Relaxed surfaces of Pd5P (C2/m)

Miller indices refer to the conventional cell with roughly a = 5.6 Å, b = 8.4 Å, c = 8.2 Å, beta = 107.4°. A slab's termination, or an adsorbate's site, needn't be the most stable one. Unless it was free, the lattice is the bulk crystal's, which may come from another functional.

A (111) slab (8 P and 40 Pd atoms), relaxed in r2SCAN:
48
Lattice="5.1652 0 0 0.6019 10.4189 0 0 0 27.706" pbc="T T F"
Pd 3.011 3.221 7.231
Pd 0.377 4.343 8.005
Pd 3.159 5.802 8.1
Pd 2.263 0.523 8.248
Pd 4.791 1.63 8.572
P 1.63 2.607 8.835
P 5.071 6.831 8.799
Pd 1.853 8.051 9.034
Pd 4.422 9.005 9.36
Pd 3.389 3.715 10
Pd 1.192 5.568 10.241
Pd 1.414 10.401 10.451
Pd 3.722 6.596 10.661
Pd 3.33 1.024 10.856
Pd 0.953 2.712 11.062
Pd 0.744 7.957 11.66
Pd 3.239 8.921 11.974
P 2.749 3.746 12.221
P 5.17 10.083 12.191
Pd 4.787 4.768 12.377
Pd 2.124 5.888 12.834
Pd 1.258 0.559 13.283
Pd 3.954 2.109 13.31
Pd 4.435 7.152 13.783
Pd 1.333 3.266 13.923
Pd 1.814 8.31 14.396
Pd 4.509 9.86 14.423
Pd 3.643 4.531 14.872
Pd 0.98 5.651 15.329
P 0.597 0.336 15.515
P 3.018 6.673 15.485
Pd 2.528 1.498 15.732
Pd 5.023 2.462 16.046
Pd 4.815 7.706 16.644
Pd 2.438 9.395 16.85
Pd 2.045 3.823 17.045
Pd 4.353 0.018 17.255
Pd 4.576 4.85 17.465
Pd 2.378 6.703 17.706
Pd 1.345 1.413 18.346
Pd 3.914 2.368 18.672
P 0.696 3.588 18.907
P 4.138 7.812 18.871
Pd 0.976 8.789 19.134
Pd 3.504 9.895 19.458
Pd 2.608 4.616 19.606
Pd 5.39 6.076 19.701
Pd 2.756 7.198 20.475
